Relaxed structures: amorphous As37Ge11.5Sb10Se41.5

A learned potential made each cell by melting and quenching, and set its density. DFT then relaxed only the atoms.

A cell of the glass (As30Ge9Sb8Se33), relaxed in r2SCAN-D3:
80
Lattice="13.3094 0 0 0 13.3094 0 0 0 13.3094" pbc="T T T"
As 8.579 9.345 0.408
Se 9.185 11.663 0.367
As 9.941 3.742 0.615
As 11.655 6.427 0.907
As 5.77 7.335 1.219
As 12.565 8.725 1.279
Se 3.666 11.825 1.318
As 6.44 9.673 1.468
Se 0.511 3.563 2.105
As 0.454 5.924 2.127
As 10.296 8.986 2.196
As 3.632 7.816 2.447
Sb 2.374 0.491 2.5
Se 10.13 0.916 2.728
Se 4.766 4.306 2.672
Ge 8.876 12.221 2.683
As 10.309 6.705 3.051
Se 0.372 12.418 3.456
Se 6.8 12.358 3.718
Sb 7.091 4.744 3.768
Se 4.077 9.709 3.828
Se 10.167 10.581 3.899
Ge 6.604 9.766 3.999
As 3.751 5.939 4.119
As 12.516 6.509 4.279
Se 0.013 8.743 4.442
Se 3.781 0.531 4.673
Ge 9.336 1.843 4.753
As 6.952 2.308 4.931
Se 10.872 3.615 4.857
As 5.897 6.635 5.225
Se 1.412 3.265 5.817
As 0.279 12.524 5.84
Ge 1.999 1.011 6.156
Se 9.258 6.529 6.33
Se 9.724 0.238 6.54
Se 1.857 10.831 6.637
Se 2.158 7.181 6.663
As 0.444 8.862 6.844
Sb 7.253 0.033 7.246
Se 10.025 9.947 7.324
As 7.224 2.757 7.371
Sb 10.425 4.066 7.399
Ge 5.246 5.805 7.477
Se 4.909 3.419 7.59
Se 12.541 5.484 7.82
Se 6.059 9.365 7.943
Se 12.14 1.931 8.012
As 0.581 3.515 8.125
Se 3.105 0.672 8.289
As 9.685 7.749 8.296
Ge 3.516 7.322 8.657
As 6.969 5.874 9.245
As 5.256 11.246 9.157
Sb 10.881 11.271 9.349
As 7.531 8.238 9.512
Se 8.487 12.724 9.743
As 1.267 0.599 9.842
As 1.063 11.412 10.033
Se 3.087 5.065 10.071
As 3.357 10.794 10.83
Sb 8 3.25 11.034
Se 10.687 9.306 11.005
As 6.897 11.362 11.011
Se 10.752 1.569 11.101
Ge 5.249 5.66 11.062
As 1.221 7.948 11.112
Se 12.998 4.337 11.451
Se 5.959 0.14 11.794
Se 2.325 1.198 11.924
Se 9.457 5.162 12.009
As 5.203 7.907 12.168
Ge 12.765 9.355 12.244
Sb 1.747 5.558 12.344
Se 0.223 11.598 12.287
Se 5.806 3.851 12.442
Ge 3.786 12.687 12.413
As 2.978 8.967 12.518
As 9.075 1.656 12.847
Sb 12.329 2.601 13.28

A cell of the glass (As30Ge9Sb8Se34), relaxed in r2SCAN-D3:
81
Lattice="13.3702 0 0 0 13.3702 0 0 0 13.3702" pbc="T T T"
Se 3.068 9.667 0.189
As 8.83 4.815 0.412
As 9.547 7.209 0.36
Se 10.889 3.582 0.72
As 11.973 7.006 0.814
Se 1.452 12.924 0.838
Ge 2.982 2.81 1.169
Se 4.918 1.408 1.288
Se 8.163 11.204 1.304
As 3.665 5.122 1.457
Sb 10.59 10.486 1.868
Ge 2.418 11.1 1.943
As 6.539 9.808 2.307
Se 7.909 4.744 2.648
Se 1.289 2.342 2.751
Se 0.484 9.892 2.803
Se 11.224 12.671 3.166
As 1.083 6.261 3.302
As 9.753 8.376 3.431
Se 4.269 11.406 3.45
As 4.545 4.375 3.659
Sb 4.545 0.75 3.779
As 3.009 7.804 3.761
Se 7.12 0.609 4.045
Sb 9.426 3.192 4.046
Se 7.655 9.097 4.293
Ge 13.036 11.607 4.283
Se 11.425 4.908 4.355
Sb 2.021 4.086 4.547
Se 4.712 6.451 4.847
Se 1.395 12.883 5.216
Ge 0.012 7.315 5.302
Ge 11.133 8.484 5.51
As 1.789 8.964 5.631
As 12.944 2.212 6.147
Se 8.122 4.152 6.056
Se 12.009 10.631 6.178
Ge 7.032 0.454 6.44
As 11.746 4.391 6.685
Se 4.889 9.06 6.828
Se 4.773 0.026 6.867
Se 8.762 12.111 6.865
As 10.97 1.226 7.156
Se 0.181 5.895 7.215
As 1.583 11.374 7.396
As 2.924 7.855 7.498
As 7.727 2.464 7.724
Sb 9.692 8.111 7.831
As 7.781 10.155 7.846
Ge 5.399 3.568 8.008
Sb 1.342 1.999 8.145
Sb 4.151 11.119 8.352
As 11.679 12.591 8.468
Se 11.729 9.132 9.078
As 0.704 12.983 9.123
Se 6.648 5.435 9.219
Ge 11.006 2.344 9.334
Se 2.159 9.308 9.327
As 4.788 6.795 9.707
Se 13.185 3.003 9.969
Se 2.885 5.327 9.988
As 8.081 13.06 9.987
Se 5.101 2.178 10.058
As 8.298 10.606 10.26
Se 9.644 3.985 10.354
Se 10.504 0.165 10.555
As 11.386 5.639 10.72
As 6.007 10.078 11.047
Se 3.733 12.781 11.11
As 9.549 7.188 11.267
Ge 3.96 3.723 11.378
As 10.976 9.201 11.37
Sb 1.751 11.396 12.067
Se 7.308 0.18 12.208
As 4.6 7.075 12.174
Se 2.115 2.597 12.379
Se 13.003 8.195 12.352
As 5.512 11.993 12.592
Se 6.582 8.384 12.7
As 12.428 4.968 12.94
As 5.41 4.917 13.06

A cell of the glass (As30Ge10Sb8Se34), relaxed in r2SCAN-D3:
82
Lattice="13.4191 0 0 0 13.4191 0 0 0 13.4191" pbc="T T T"
As 13.184 3.463 0.042
As 3.177 0.482 0.309
Ge 4.187 11.57 0.3
Se 0.19 5.833 0.441
Se 5.839 5.908 0.524
As 3.447 6.119 0.671
As 8.602 2.865 1.094
As 6.989 1.074 1.53
As 13.187 11.628 1.548
As 3.336 3.735 1.586
As 7.708 8.952 1.739
Se 8.606 12.72 1.708
As 10.855 10.736 1.885
As 1.1 2.675 1.968
As 11.766 8.453 2.084
Sb 1.782 10.011 2.112
As 10.568 2.068 2.502
Se 4.795 11.419 2.62
As 9.475 7.517 2.703
Ge 7.176 11.107 2.848
Sb 6.324 6.933 2.883
Se 11.075 4.392 3.03
Se 3.866 7.858 3.246
Ge 13.31 3.943 3.736
Se 4.123 4.092 3.818
Se 13.253 12.531 3.757
Se 0.631 6.156 4.281
As 11.251 11.235 4.313
As 12.19 8.917 4.529
Ge 2.996 6.059 4.572
As 10.008 1.032 4.735
Sb 7.301 0.878 4.982
As 9.76 8.514 4.978
Se 7.388 11.666 5.19
Se 3.921 0.251 5.378
As 12.971 2.564 5.829
Se 2.973 10.238 5.82
As 10.557 2.989 6.129
Se 6.898 4.237 6.107
Se 6.644 8.244 6.059
Se 10.068 6.479 6.222
Sb 2.761 2.233 6.575
Se 3.51 6.266 6.891
Ge 7.802 6.325 6.917
Sb 4.356 11.918 7.266
Ge 2.956 8.534 7.432
As 1.1 0.378 7.637
Se 7.303 0.918 7.594
Se 0.203 4.115 7.563
As 10.994 9.656 7.787
Se 9.942 11.789 8.095
As 13.286 10.571 8.209
As 6.553 3.14 8.252
Se 0.745 8.316 8.322
Ge 6.639 8.819 8.408
As 10.49 2.049 8.484
Se 4.217 2.877 8.661
Se 2.642 12.663 9.097
Sb 13.159 2.161 9.235
Se 10.107 4.331 9.228
Se 7.465 6.708 9.23
Se 4.372 9.095 9.269
Sb 7.841 11.133 9.417
As 10.938 8.792 10.215
Se 12.928 5.66 10.496
Sb 13.056 10.386 10.914
Se 8.25 0.816 11.099
Se 9.005 9.726 11.249
As 8.749 4.158 11.263
Ge 1.352 2.743 11.545
Se 11.513 12.326 11.722
Se 3.185 5.279 11.789
As 1.238 6.692 11.818
Se 4.506 1.479 11.968
As 1.397 0.172 12.067
Ge 11.622 7.014 12.152
As 9.787 2.216 12.368
Se 6.178 11.473 12.425
Ge 6.501 0.406 12.631
Se 9.608 5.848 12.746
Se 2.843 9.694 13.197
As 12.764 0.1 13.382

A cell of the glass (As30Ge9Sb8Se33), relaxed in r2SCAN-D3:
80
Lattice="13.3094 0 0 0 13.3094 0 0 0 13.3094" pbc="T T T"
Se 11.847 9.8 0.009
Se 6.821 2.761 0.369
As 5.73 4.916 0.448
Se 8.406 8.183 0.418
As 3.796 7.982 0.509
Se 12.255 13.19 0.706
As 3.505 1.808 0.907
Se 1.624 8.734 1.138
As 10.392 1.265 1.394
Sb 1.982 11.318 1.389
Ge 0.276 1.686 1.524
As 1.978 4.859 1.461
As 10.164 9.298 1.631
Se 4.548 11.209 1.689
Se 8.819 11.263 1.914
As 4.195 3.892 2.119
As 8.98 5.284 2.399
Se 2.168 1.036 2.802
Se 11.818 2.552 2.862
Sb 11.451 5.686 3.504
As 8.214 7.362 3.575
Se 8.553 3.561 4.025
Ge 9.352 11.602 4.206
Se 11.681 12.034 4.435
Se 5.946 9.739 4.519
Se 7.805 0.068 4.737
Se 2.249 11.25 4.743
As 10.363 7.853 4.775
Se 2.871 7.679 5.094
Sb 0.735 9.136 5.059
As 3.009 4.102 5.388
As 10.376 4.245 5.497
As 7.252 6.426 5.629
Ge 3.882 9.765 5.615
As 3.568 1.819 5.803
Ge 8.638 10.351 6.215
Se -0.001 5.8 6.436
Se 12.959 2.074 6.545
As 6.857 8.695 6.517
As 9.54 6.346 6.572
As 1.571 0.738 6.964
As 7.685 12.573 6.975
Sb 11.928 12.01 7.121
Se 9.792 0.377 7.542
As 5.273 1.631 7.635
Ge 3.495 4.591 7.648
Se 0.525 9.511 7.654
Se 10.407 10.002 7.685
Se 4.37 10.272 7.9
Ge 13.268 3.977 7.974
Se 5.701 3.892 8.239
Se 3.582 6.912 8.208
Sb 11.888 6.994 8.394
As 2.194 11.101 8.558
As 1.791 1.325 9.324
As 1.929 3.776 9.393
As 11.331 4.54 9.414
Se 4.065 0.661 9.527
Se 7.966 1.906 10.127
Sb 10.291 0.661 10.242
Sb 5.177 6.776 10.206
Se 12.493 11.683 10.203
Se 0.457 7.12 10.252
Se 9.881 8.452 10.324
As 1.848 10.17 10.94
Se 8.203 5.445 11.146
As 12.942 5.13 11.252
Ge 10.818 10.486 11.296
Se 5.876 10.281 11.375
Se 9.028 12.047 11.435
As 3.986 8.881 11.49
As 4.238 4.757 11.775
Ge 8.428 3.236 12.009
As 2.379 12.244 12.12
Ge 9.716 6.974 12.183
Se 10.629 2.591 12.656
As 2.5 6.16 12.747
Sb 5.002 12.35 12.676
Se 11.604 6.003 13.134
As 1.532 2.971 13.18

A cell of the glass (As30Ge9Sb8Se34), relaxed in r2SCAN-D3:
81
Lattice="13.3702 0 0 0 13.3702 0 0 0 13.3702" pbc="T T T"
Se 9.945 0.254 0.037
Sb 0.06 8.86 0.034
Se 10.988 4.155 0.401
As 4.955 5.702 0.41
As 7.527 8.155 0.443
As 7.107 4.622 1.015
As 9.434 9.614 1.136
Sb 7.704 0.98 1.211
Ge 10.859 2.026 1.309
As 4.155 9.317 1.369
Se 3.258 0.896 1.73
As 5.812 11.093 1.723
Se 3.496 4.532 1.933
As 5.72 7.507 1.996
Se 0.404 7.488 2.193
Se 12.888 1.336 2.293
As 4.837 2.586 2.319
Se 0.404 11.431 2.463
Se 9.163 2.23 2.999
As 11.835 12.714 3.157
Se 9.2 6.16 3.359
Ge 9.541 8.495 3.416
Sb 3.88 12.48 3.536
Sb 0.486 9.334 3.995
Se 8.609 11.83 3.964
Sb 11.304 4.881 4.259
As 4.579 2.613 4.81
Se 6.613 3.991 4.809
Se 11.37 9.236 4.836
As 5.8 0.477 4.883
Se 5.658 9.274 5.04
Se 1.918 0.617 5.128
Sb 8.175 9.7 5.385
As 12.932 6.621 5.527
As 11.949 0.122 5.566
Se 0.952 4.611 5.746
As 9.345 13.345 5.722
Se 10.298 3.646 6.336
Se 2.713 10.383 6.475
Se 4.233 6.113 6.768
As 12.856 11.576 6.781
Ge 6.325 4.992 6.918
Ge 2.619 12.764 6.991
As 4.937 10.005 7.226
Se 7.976 6.645 7.347
Sb 5.152 0.015 7.508
As 0.053 3.484 7.64
As 8.787 11.93 7.613
As 4.245 2.556 7.705
Ge 11.802 6.865 7.743
Ge 9.872 5.322 7.976
Ge 10.981 10.959 8.269
As 4.558 7.73 8.478
As 0.653 12.995 8.472
Se 6.315 3.349 8.644
Se 2.252 8.242 8.855
As 13.052 5.327 9.144
As 9.47 0.356 9.243
Se 11.486 8.751 9.178
Sb 2.023 2.781 9.549
Se 1.021 11.225 10.05
Se 9.654 4.183 10.074
Ge 1.628 6.387 10.197
Se 7.296 9.987 10.182
Se 10.965 12.191 10.33
Se 7.411 0.288 10.546
Se 3.282 4.772 10.614
Se 3.237 0.749 10.726
Se 6.78 6.32 10.98
Se 13.206 2.474 11.288
As 11.864 4.453 11.361
As 4.156 11.225 11.386
Ge 6.28 8.514 11.702
As 7.723 11.71 11.858
As 2.038 12.416 11.924
As 3.94 8.965 12.324
Se 0.839 6.557 12.457
Se 7.143 2.833 12.81
As 8.397 6.023 12.787
As 5.582 12.371 13.028
Se 10.87 8.299 13.091

A cell of the glass (As30Ge10Sb8Se34), relaxed in r2SCAN-D3:
82
Lattice="13.4191 0 0 0 13.4191 0 0 0 13.4191" pbc="T T T"
As 5.534 7.013 0.026
Se 13.386 8.225 0.169
Sb 4.627 1.921 0.279
As 12.732 12.122 0.257
As 10.267 12.716 0.35
As 0.396 0.947 0.531
As 2.803 11.521 0.657
Sb 8.628 4.948 0.948
Ge 12.409 4.518 1.324
As 11.271 2.279 1.368
As 5.251 9.008 1.431
Se 10.824 6.254 1.454
Se 9.639 10.691 1.593
Se 2.945 8.699 2.098
Sb 2.884 5.355 2.188
Se 9.181 2.773 2.335
Se 3.473 2.763 2.418
Se 5.971 12.694 2.504
Se 13.185 11.678 2.592
As 3.57 12.548 2.8
As 7.273 5.855 3.152
As 0.504 4.768 3.251
Ge 10.969 11.378 3.442
Se 8.808 7.625 3.647
Se 13.355 7.037 3.817
Ge 3.567 10.251 3.847
Se 10.364 0.123 4.18
Se 3.671 6.049 4.588
As 6.997 2.24 4.683
Ge 6.35 12.08 4.816
As 8.248 4.388 4.948
Ge 5.735 9.665 5.039
Se 11.154 9.705 5.107
Se 1.783 10.519 5.402
Sb 11.301 4.691 5.514
Sb 1.563 6.93 5.832
Ge 7.664 8.095 5.75
Sb 8.347 0.128 5.854
Se 4.566 13.192 6.036
As 9.071 10.237 6.207
Se 0.415 4.647 6.691
Se 6.854 5.233 6.743
Ge 5.933 3.034 6.752
As 3.523 3.383 6.91
Se 10.979 2.521 6.961
As 3.235 11.472 7.12
Se 10.648 6.451 7.285
Se 4.831 9.718 7.292
As 2.547 1.362 7.688
Se 9.601 9.789 8.537
Se 6.545 2.018 8.841
Se 3.964 4.91 8.764
Sb 12.517 5.636 8.87
As 7.591 8.562 9.122
As 11.4 3.175 9.224
As 7.033 12.116 9.265
As 0.338 2.383 9.717
As 3.563 1.247 9.822
Se 13.382 13.409 9.907
Ge 5.652 3.864 10.096
Se 13.292 9.448 10.246
As 8.763 0.172 10.403
Se 7.904 4.643 10.447
As 2.15 12.786 10.583
Ge 8.357 6.927 10.86
As 7.13 10.251 10.874
As 5.343 12.996 10.868
As 4.662 10.006 11.005
As 4.801 7.532 11.129
Se 10.69 6.48 11.151
Se 2.482 7.015 11.221
Se 10.065 11.862 11.535
Sb 11.469 8.872 12.001
As 1.535 9.108 11.973
Se 7.163 0.704 12.127
Ge 13.054 2.433 12.081
Se 4.361 3.967 12.175
Se 10.66 2.487 12.458
Se 0.376 4.614 12.812
As 2.496 0.258 12.901
Se 7.826 7.743 13.117
As 5.072 10.941 13.26
